Relaxed structures: Pm-3m SmRh(110) on I41/amd CaCrO4(101)

2 cells of SmRh(110) on 1 of CaCrO4(101), with [1-1-1] along [1-1-1]; the film is strained by +4.0% and −2.6% in the plane and −0.3% along its normal. The learned potential PET-MAD placed the film on the substrate, for up to three pairs of terminations. DFT then relaxed up to 6 Å on each side of the interface, with the rest of the substrate held and the rest of the film rigid, and the same atoms of each slab alone.

The interface (8 Ca, 8 Cr, 32 O, 10 Rh and 10 Sm atoms), relaxed in r2SCAN+rVV10:
68
Lattice="5.9858 0 0 1.6347 5.7582 0 0 0 44.8" pbc="T T F"
O 6.494 4.912 7.218
Cr 6.768 5.115 8.751
O 0.438 0.337 8.944
O 1.036 3.635 9.518
O 5.411 5.757 9.521
Ca 2.052 1.549 9.925
Ca 5.25 3.968 11.145
O 6.244 1.831 11.546
O 3.468 5.504 11.548
O 3.294 2.49 11.814
O 6.848 5.171 12.227
Cr 0.533 0.401 12.291
Cr 3.53 2.668 13.437
O 4.832 3.653 13.554
O 0.815 0.616 13.881
O 3.808 1.236 14.205
O 2.229 3.325 14.205
Ca 6.539 4.941 14.624
Ca 1.911 1.444 15.806
O 6.221 3.06 16.225
O 4.642 5.149 16.225
O 0.015 0.011 16.549
O 3.587 2.711 16.893
Cr 4.904 3.706 16.988
Cr 0.277 0.209 18.169
O 1.593 1.204 18.264
O 5.166 3.904 18.608
O 4.945 0.855 18.932
O 2.173 4.524 18.932
Ca 3.269 2.47 19.351
Ca 6.262 4.732 20.533
O 2.952 0.589 20.952
O 1.373 2.679 20.952
O 4.366 3.299 21.276
O 0.318 0.241 21.512
Cr 1.629 1.231 21.661
Cr 4.578 3.462 22.902
O 5.889 4.453 23.033
O 1.808 1.367 23.307
O 4.806 2.014 23.695
O 3.246 4.078 23.692
Ca 7.607 5.752 23.769
Ca 2.879 2.185 25.144
O 6.94 3.436 25.957
O 5.186 5.751 25.957
O 0.418 0.329 26.147
Cr 6.636 5.028 26.436
O 3.898 2.957 27.065
Sm 5.888 2.153 27.711
Sm 3.666 5.09 27.712
Rh 2.723 2.07 28.568
Rh 6.614 5.012 28.661
Rh 0.972 0.748 30.551
Sm 4.005 0.857 30.619
Sm 1.904 3.636 30.619
Rh 4.91 3.726 30.721
Rh 2.967 2.256 33.015
Sm 5.96 2.256 33.015
Sm 3.784 5.136 33.015
Rh 6.777 5.136 33.015
Sm 4.056 0.817 35.341
Sm 1.881 3.696 35.341
Rh 1.062 0.817 35.431
Rh 4.872 3.696 35.431
Rh 2.966 2.255 37.458
Rh 6.776 5.134 37.458
Sm 5.965 2.257 37.756
Sm 3.79 5.136 37.756

The slab of I41/amd CaCrO4(101) alone (8 Ca, 8 Cr and 32 O atoms), relaxed in r2SCAN+rVV10:
48
Lattice="5.9858 0 0 1.6347 5.7582 0 0 0 34.56" pbc="T T F"
O 6.494 4.912 6.916
Cr 6.768 5.115 8.45
O 0.438 0.337 8.643
O 1.036 3.635 9.217
O 5.411 5.757 9.219
Ca 2.052 1.549 9.624
Ca 5.25 3.968 10.844
O 6.244 1.831 11.245
O 3.468 5.504 11.247
O 3.294 2.49 11.512
O 6.848 5.171 11.926
Cr 0.533 0.401 11.989
Cr 3.53 2.668 13.136
O 4.832 3.653 13.253
O 0.815 0.616 13.579
O 3.808 1.236 13.904
O 2.229 3.325 13.904
Ca 6.539 4.941 14.323
Ca 1.911 1.444 15.505
O 6.221 3.06 15.923
O 4.642 5.149 15.923
O 0.015 0.011 16.248
O 3.587 2.711 16.591
Cr 4.904 3.706 16.686
Cr 0.277 0.209 17.868
O 1.593 1.204 17.963
O 5.166 3.904 18.307
O 4.945 0.855 18.631
O 2.173 4.524 18.631
Ca 3.269 2.47 19.05
Ca 6.262 4.732 20.232
O 2.952 0.589 20.651
O 1.373 2.679 20.651
O 4.366 3.299 20.975
O 0.349 0.263 21.298
Cr 1.651 1.248 21.419
Cr 4.651 3.513 22.564
O 5.959 4.5 22.618
O 1.892 1.43 23.04
O 4.926 2.083 23.31
O 3.351 4.169 23.311
Ca 7.551 5.705 23.712
Ca 3.147 2.377 24.951
O 4.159 0.286 25.326
O 1.417 3.927 25.329
O 4.754 3.584 25.939
Cr 6.049 4.57 26.11
O 6.348 4.8 27.633

The strained slab of Pm-3m SmRh(110) alone (10 Rh and 10 Sm atoms), relaxed in r2SCAN+rVV10:
20
Lattice="5.9858 0 0 1.6347 5.7582 0 0 0 23.04" pbc="T T F"
Sm 5.847 2.183 6.58
Sm 3.671 5.062 6.58
Rh 2.855 2.184 6.989
Rh 6.665 5.064 6.989
Rh 0.948 0.744 9.024
Rh 4.759 3.623 9.024
Sm 3.941 0.744 9.113
Sm 1.765 3.623 9.113
Rh 2.853 2.183 11.52
Sm 5.846 2.183 11.52
Sm 3.67 5.062 11.52
Rh 6.663 5.062 11.52
Sm 3.942 0.743 13.845
Sm 1.766 3.622 13.845
Rh 0.947 0.743 13.936
Rh 4.758 3.622 13.936
Rh 2.852 2.182 15.963
Rh 6.662 5.061 15.963
Sm 5.851 2.183 16.261
Sm 3.675 5.062 16.261

The interface (8 Ca, 8 Cr, 32 O, 10 Rh and 10 Sm atoms), relaxed in r2SCAN+rVV10:
68
Lattice="5.9858 0 0 1.6347 5.7582 0 0 0 43.2" pbc="T T F"
Ca 0.833 0.633 7.437
O 5.141 2.215 7.412
O 3.517 4.336 7.406
O 6.6 5 7.929
O 2.549 1.915 8.075
Cr 3.867 2.924 8.143
Cr 6.811 5.148 9.523
O 0.512 0.386 9.657
O 4.126 3.127 9.755
O 3.856 0.032 10.25
O 1.078 3.697 10.241
Ca 2.226 1.683 10.63
Ca 5.16 3.901 11.806
O 6.277 1.861 12.237
O 3.505 5.53 12.237
O 3.284 2.482 12.561
O 6.856 5.181 12.905
Cr 0.553 0.418 13
Cr 3.546 2.679 14.182
O 4.863 3.675 14.277
O 0.815 0.616 14.621
O 3.808 1.236 14.945
O 2.229 3.325 14.945
Ca 6.539 4.941 15.364
Ca 1.911 1.444 16.546
O 6.221 3.06 16.965
O 4.642 5.149 16.965
O 0.015 0.011 17.289
O 3.587 2.711 17.632
Cr 4.904 3.706 17.727
Cr 0.277 0.209 18.909
O 1.593 1.204 19.004
O 5.166 3.904 19.348
O 4.945 0.855 19.672
O 2.173 4.524 19.672
Ca 3.31 2.51 20.107
Ca 6.268 4.674 21.12
O 1.512 2.752 21.79
O 0.396 0.3 22.076
O 3.193 0.663 22.157
O 4.371 3.47 22.194
Cr 1.676 1.28 22.527
Cr 3.942 3.709 23.769
Ca 5.169 0.479 23.963
O 1.388 1.467 24.253
O 2.425 4.34 24.397
O 5.246 4.718 24.514
O 4.346 2.366 24.839
Sm 6.664 3.218 25.723
Sm 2.225 0.017 26.059
Rh 3.376 2.537 26.722
Rh 5.392 0.076 26.961
Rh 1.592 1.532 28.81
Sm 2.336 4.372 28.812
Rh 5.285 4.481 28.844
Sm 4.624 1.647 28.876
Sm 2.688 0.138 31.248
Rh 5.681 0.138 31.248
Rh 3.505 3.017 31.248
Sm 6.498 3.017 31.248
Sm 4.594 1.577 33.573
Sm 2.419 4.456 33.573
Rh 1.6 1.577 33.664
Rh 5.41 4.456 33.664
Rh 5.68 0.137 35.691
Rh 3.504 3.016 35.691
Sm 2.693 0.138 35.988
Sm 6.503 3.017 35.988

The slab of I41/amd CaCrO4(101) alone (8 Ca, 8 Cr and 32 O atoms), relaxed in r2SCAN+rVV10:
48
Lattice="5.9858 0 0 1.6347 5.7582 0 0 0 30.24" pbc="T T F"
Ca 0.833 0.633 6.603
O 5.141 2.215 6.578
O 3.517 4.336 6.573
O 6.6 5 7.095
O 2.549 1.915 7.242
Cr 3.867 2.924 7.31
Cr 6.811 5.148 8.689
O 0.512 0.386 8.824
O 4.126 3.127 8.922
O 3.856 0.032 9.416
O 1.078 3.697 9.407
Ca 2.226 1.683 9.797
Ca 5.16 3.901 10.973
O 6.277 1.861 11.404
O 3.505 5.53 11.404
O 3.284 2.482 11.728
O 6.856 5.181 12.072
Cr 0.553 0.418 12.166
Cr 3.546 2.679 13.348
O 4.863 3.675 13.443
O 0.815 0.616 13.787
O 3.808 1.236 14.111
O 2.229 3.325 14.111
Ca 6.539 4.941 14.53
Ca 1.911 1.444 15.712
O 6.221 3.06 16.131
O 4.642 5.149 16.131
O 0.015 0.011 16.455
O 3.587 2.711 16.799
Cr 4.904 3.706 16.894
Cr 0.277 0.209 18.076
O 1.593 1.204 18.171
O 5.166 3.904 18.514
O 4.945 0.855 18.838
O 2.173 4.524 18.838
Ca 3.288 2.485 19.266
Ca 6.224 4.704 20.439
O 2.966 0.601 20.822
O 1.385 2.688 20.82
O 4.329 3.273 21.312
O 0.321 0.242 21.412
Cr 1.64 1.24 21.544
Cr 4.593 3.471 22.923
O 5.918 4.472 22.993
O 1.844 1.395 23.139
Ca 0.007 0.007 23.644
O 4.927 2.053 23.658
O 3.321 4.182 23.658
